Relaxed structures: Pm-3m SmRh(100) on Pbca PdS2(001)

5 cells of SmRh(100) on 2 of PdS2(001), with [02-1] along [110]; the film is strained by +1.4% and −0.1% in the plane and −0.5% along its normal. The learned potential PET-MAD placed the film on the substrate, for up to three pairs of terminations. DFT then relaxed up to 6 Å on each side of the interface, with the rest of the substrate held and the rest of the film rigid, and the same atoms of each slab alone.

The interface (24 Pd, 20 Rh, 48 S and 20 Sm atoms), relaxed in r2SCAN+rVV10:
112
Lattice="5.4799 5.5589 0 -5.4799 5.5589 0 0 0 48" pbc="T T F"
S -0.57 4.926 7.349
S -2.167 7.708 7.349
S 3.313 7.708 7.349
S -0.57 10.484 7.349
Pd -0.007 2.764 7.998
Pd -2.731 5.544 7.995
Pd 2.749 5.544 7.995
Pd -0.007 8.323 7.998
S 0.579 0.596 8.581
S -3.316 3.379 8.581
S 2.164 3.379 8.581
S 0.579 6.155 8.581
S -0.576 3.392 11.091
S -2.163 6.173 11.091
S 3.317 6.173 11.091
S -0.576 8.951 11.091
Pd 0 0 11.698
Pd -2.74 2.779 11.698
Pd 2.74 2.779 11.698
Pd 0 5.559 11.698
S 0.574 2.168 12.315
S -3.314 4.947 12.315
S 2.166 4.947 12.315
S 0.574 7.727 12.315
S -0.574 4.947 14.853
S -2.166 7.726 14.853
S 3.314 7.727 14.853
S -0.574 10.506 14.853
Pd 0 2.779 15.47
Pd -2.74 5.559 15.47
Pd 2.74 5.559 15.47
Pd 0 8.338 15.47
S 0.574 0.612 16.087
S -3.314 3.391 16.087
S 2.166 3.391 16.087
S 0.574 6.171 16.087
S -0.574 3.391 18.624
S -2.166 6.171 18.624
S 3.314 6.171 18.624
S -0.574 8.95 18.624
Pd 0 0 19.241
Pd -2.74 2.779 19.241
Pd 2.74 2.779 19.241
Pd 0 5.559 19.241
S 0.574 2.168 19.858
S -3.314 4.947 19.858
S 2.166 4.947 19.858
S 0.574 7.727 19.858
S -0.574 4.947 22.395
S -2.166 7.726 22.395
S 3.314 7.727 22.395
S -0.574 10.506 22.395
Pd 0.002 2.786 23.037
Pd -2.729 5.559 23.038
Pd 2.751 5.56 23.033
Pd 0.004 8.34 22.978
S -3.325 3.391 23.63
S 0.574 6.181 23.61
S 0.586 0.612 23.666
S 2.184 3.387 23.66
S 3.268 6.265 25.798
Pd 0.033 0.239 26.019
S -0.488 3.501 25.988
S -2.03 6.398 26.012
Pd -2.66 2.904 26.412
Pd 0.037 5.622 26.625
Pd 2.761 2.919 26.834
S -3.33 5.066 26.946
S 2.211 5.174 27.249
S -0.553 9.32 27.179
S 0.794 7.717 27.306
S 0.571 2.281 27.363
Sm -1.756 4.704 29.3
Sm -5.133 5.758 29.283
Sm 2.532 6.978 29.476
Sm 1.493 3.571 29.619
Sm -0.76 8.058 29.627
Rh -0.761 2.498 31.121
Rh -2.938 6.827 31.097
Rh 1.534 9.209 31.098
Rh 3.7 4.776 31.176
Rh 0.401 5.816 31.166
Sm -5.085 5.832 32.841
Sm 1.491 3.599 32.943
Sm -1.791 4.714 32.851
Sm 2.577 6.959 32.906
Sm -0.708 8.058 32.946
Rh -0.701 2.496 34.585
Rh 3.683 4.72 34.585
Rh 0.395 5.831 34.585
Rh -2.893 6.943 34.585
Rh 1.491 9.167 34.585
Sm 1.491 3.608 36.31
Sm -1.797 4.72 36.31
Sm -5.085 5.831 36.31
Sm 2.587 6.943 36.31
Sm -0.701 8.055 36.31
Rh -0.704 2.494 37.895
Rh 3.68 4.718 37.895
Rh 0.392 5.83 37.895
Rh -2.895 6.941 37.895
Rh 1.488 9.165 37.895
Sm 1.487 3.601 39.658
Sm -1.801 4.713 39.658
Sm -5.089 5.824 39.658
Sm 2.583 6.936 39.658
Sm -0.705 8.048 39.658
Rh -0.706 2.487 40.839
Rh 3.678 4.711 40.839
Rh 0.39 5.823 40.839
Rh -2.898 6.934 40.839
Rh 1.486 9.158 40.839

The strained slab of Pm-3m SmRh(100) alone (20 Rh and 20 Sm atoms), relaxed in r2SCAN+rVV10:
40
Lattice="5.4799 5.5589 0 -5.4799 5.5589 0 0 0 25.6" pbc="T T F"
Sm 1.516 3.732 7.081
Sm -1.772 4.844 7.081
Sm -5.06 5.956 7.081
Sm 2.612 7.068 7.081
Sm -0.676 8.18 7.081
Rh -0.678 2.621 8.6
Rh 3.706 4.845 8.6
Rh 0.418 5.956 8.6
Rh -2.87 7.068 8.6
Rh 1.514 9.292 8.6
Sm 1.514 3.733 10.444
Sm -1.774 4.845 10.444
Sm -5.062 5.957 10.444
Sm 2.61 7.069 10.444
Sm -0.678 8.18 10.444
Rh -0.679 2.622 12.112
Rh 3.705 4.845 12.112
Rh 0.417 5.957 12.112
Rh -2.871 7.069 12.112
Rh 1.513 9.292 12.112
Sm 1.513 3.733 13.837
Sm -1.775 4.845 13.837
Sm -5.063 5.957 13.837
Sm 2.609 7.069 13.837
Sm -0.679 8.181 13.837
Rh -0.681 2.62 15.422
Rh 3.703 4.843 15.422
Rh 0.415 5.955 15.422
Rh -2.873 7.067 15.422
Rh 1.511 9.29 15.422
Sm 1.51 3.727 17.184
Sm -1.778 4.838 17.184
Sm -5.066 5.95 17.184
Sm 2.606 7.062 17.184
Sm -0.682 8.174 17.184
Rh -0.683 2.613 18.366
Rh 3.701 4.837 18.366
Rh 0.413 5.948 18.366
Rh -2.875 7.06 18.366
Rh 1.509 9.284 18.366

The interface (24 Pd, 20 Rh, 48 S and 20 Sm atoms), relaxed in r2SCAN+rVV10:
112
Lattice="5.4799 5.5589 0 -5.4799 5.5589 0 0 0 46.08" pbc="T T F"
S -0.57 4.926 6.547
S -2.167 7.708 6.547
S 3.313 7.708 6.547
S -0.57 10.484 6.547
Pd -0.007 2.764 7.197
Pd -2.731 5.544 7.193
Pd 2.749 5.544 7.193
Pd -0.007 8.323 7.197
S 0.579 0.596 7.78
S -3.316 3.379 7.779
S 2.164 3.379 7.779
S 0.579 6.155 7.78
S -0.576 3.392 10.29
S -2.163 6.173 10.289
S 3.317 6.173 10.289
S -0.576 8.951 10.29
Pd 0 0 10.897
Pd -2.74 2.779 10.897
Pd 2.74 2.779 10.897
Pd 0 5.559 10.897
S 0.574 2.168 11.514
S -3.314 4.947 11.514
S 2.166 4.947 11.514
S 0.574 7.727 11.514
S -0.574 4.947 14.051
S -2.166 7.726 14.051
S 3.314 7.727 14.051
S -0.574 10.506 14.051
Pd 0 2.779 14.668
Pd -2.74 5.559 14.668
Pd 2.74 5.559 14.668
Pd 0 8.338 14.668
S 0.574 0.612 15.285
S -3.314 3.391 15.285
S 2.166 3.391 15.285
S 0.574 6.171 15.285
S -0.574 3.391 17.822
S -2.166 6.171 17.822
S 3.314 6.171 17.822
S -0.574 8.95 17.822
Pd 0 0 18.439
Pd -2.74 2.779 18.439
Pd 2.74 2.779 18.439
Pd 0 5.559 18.439
S 0.574 2.168 19.056
S -3.314 4.947 19.056
S 2.166 4.947 19.056
S 0.574 7.727 19.056
S -0.574 4.947 21.594
S -2.166 7.726 21.594
S 3.314 7.727 21.594
S -0.574 10.506 21.594
Pd -0.008 2.775 22.239
Pd 2.737 5.559 22.174
Pd -0.007 8.341 22.222
Pd -2.729 5.562 22.3
S 2.163 3.403 22.815
S 0.593 6.165 22.809
S 0.555 0.594 22.87
S -3.32 3.374 22.857
S -2.002 6.257 24.834
S -0.634 8.927 25.112
S -0.751 3.438 25.23
S 3.175 6.215 25.379
Pd 5.399 5.514 25.609
Pd -2.743 8.292 25.735
Pd 2.574 8.407 25.832
Pd -0.14 5.488 26.026
S 0.575 2.043 26.137
S 0.404 7.671 26.483
S 1.814 4.52 27.126
S -3.423 4.778 27.168
Rh 3.01 6.332 27.74
Rh -1.609 3.673 28.144
Rh 0.08 10.871 28.247
Rh 1.054 2.565 28.274
Rh -0.826 7.379 28.414
Sm 1.417 8.454 29.434
Sm 3.504 3.966 29.527
Sm 0.333 5.143 29.514
Sm -2.995 6.111 29.611
Sm -0.895 1.714 29.937
Rh 1.401 2.875 31.371
Rh -1.896 4.031 31.36
Rh 2.38 6.177 31.396
Rh -0.839 7.321 31.383
Rh 0.275 10.563 31.379
Sm -0.83 1.749 33.032
Sm 3.554 3.972 33.032
Sm 0.267 5.084 33.032
Sm -3.022 6.196 33.032
Sm 1.363 8.419 33.032
Rh 1.363 2.86 34.757
Rh -1.925 3.972 34.757
Rh 2.458 6.196 34.757
Rh -0.83 7.308 34.757
Rh 0.266 10.643 34.757
Sm -0.826 1.75 36.377
Sm 3.558 3.973 36.377
Sm 0.27 5.085 36.377
Sm -3.018 6.197 36.377
Sm 1.366 8.42 36.377
Rh 1.362 2.856 38.145
Rh -1.926 3.968 38.145
Rh 2.458 6.191 38.145
Rh -0.83 7.303 38.145
Rh 0.266 10.639 38.145
Sm -0.826 1.743 39.65
Sm 3.558 3.967 39.65
Sm 0.27 5.079 39.65
Sm -3.018 6.19 39.65
Sm 1.366 8.414 39.65

The strained slab of Pm-3m SmRh(100) alone (20 Rh and 20 Sm atoms), relaxed in r2SCAN+rVV10:
40
Lattice="5.4799 5.5589 0 -5.4799 5.5589 0 0 0 25.6" pbc="T T F"
Rh 1.339 2.901 7.216
Rh -1.949 4.013 7.216
Rh 2.435 6.237 7.216
Rh -0.853 7.348 7.216
Rh 0.243 10.684 7.216
Sm -0.853 1.79 8.35
Sm 3.531 4.014 8.35
Sm 0.244 5.125 8.35
Sm -3.044 6.237 8.35
Sm 1.339 8.461 8.35
Rh 1.34 2.903 10.17
Rh -1.948 4.015 10.17
Rh 2.436 6.238 10.17
Rh -0.852 7.35 10.17
Rh 0.244 10.685 10.17
Sm -0.851 1.792 11.752
Sm 3.533 4.016 11.752
Sm 0.245 5.128 11.752
Sm -3.043 6.239 11.752
Sm 1.341 8.463 11.752
Rh 1.341 2.904 13.478
Rh -1.947 4.016 13.478
Rh 2.437 6.239 13.478
Rh -0.851 7.351 13.478
Rh 0.245 10.687 13.478
Sm -0.847 1.793 15.098
Sm 3.537 4.017 15.098
Sm 0.249 5.128 15.098
Sm -3.039 6.24 15.098
Sm 1.345 8.464 15.098
Rh 1.34 2.9 16.866
Rh -1.948 4.011 16.866
Rh 2.436 6.235 16.866
Rh -0.852 7.347 16.866
Rh 0.244 10.682 16.866
Sm -0.847 1.787 18.37
Sm 3.537 4.011 18.37
Sm 0.249 5.122 18.37
Sm -3.039 6.234 18.37
Sm 1.345 8.458 18.37
